Relaxed point defects in ScNbO4 (P2/c)

Each is one defect in a periodic cell, named by the atoms that it adds and removes. Nearby atoms may have rearranged, and its site needn't be the most stable one. Unless it was free, the lattice is the bulk crystal's, which may come from another functional.

One interstitial H atom (HNb8O32Sc8, net moment 1 μB), relaxed in r2SCAN with the lattice free:
49
Lattice="4.6829 5.7184 5.1135 4.7372 -5.7504 5.0997 9.4944 22.8926 0.0025" pbc="T T T"
O 6.14 13.663 0.351
Nb 2.357 3.837 1.193
Nb 7.139 15.341 1.271
O 3.676 5.063 2.062
O 8.364 16.493 2.126
O 3.358 2.257 2.289
O 8.281 13.679 2.252
O 6.09 9.168 2.892
O 10.829 20.623 2.882
O 5.886 6.334 3.036
O 10.616 17.823 3.062
Sc 4.698 4.629 3.749
Sc 4.787 -1.072 3.834
Nb 7.121 7.519 3.807
Sc 9.516 10.38 3.822
Nb 11.894 18.973 3.845
Sc 9.412 16.281 3.947
O 8.359 12.083 4.621
O 13.119 17.771 4.606
O 8.375 6.399 4.702
O 13.105 23.497 4.66
O 8.205 9.148 4.757
O 12.903 20.615 4.787
O 6.087 2.201 5.432
O 6.012 7.932 5.397
O 10.818 13.628 5.469
O 5.812 -0.688 5.616
O 5.824 4.992 5.564
O 10.646 10.745 5.565
O 10.568 16.505 5.654
Sc 14.229 18.055 6.329
Nb 7.086 3.877 6.401
Sc 9.409 12.401 6.427
Nb 11.812 15.296 6.376
Sc 14.226 23.876 6.411
Sc 9.465 6.791 6.46
O 8.335 5.044 7.202
O 13.091 16.434 7.17
O 8.137 2.229 7.35
O 12.878 13.64 7.323
H 14.476 20.093 7.748
O 10.8 9.116 7.948
O 15.303 20.563 8.04
O 15.325 17.801 8.121
O 10.598 6.357 8.163
Nb 11.863 7.516 8.953
Nb 16.586 18.89 9.01
O 17.532 20.604 9.848
O 12.851 9.174 9.897
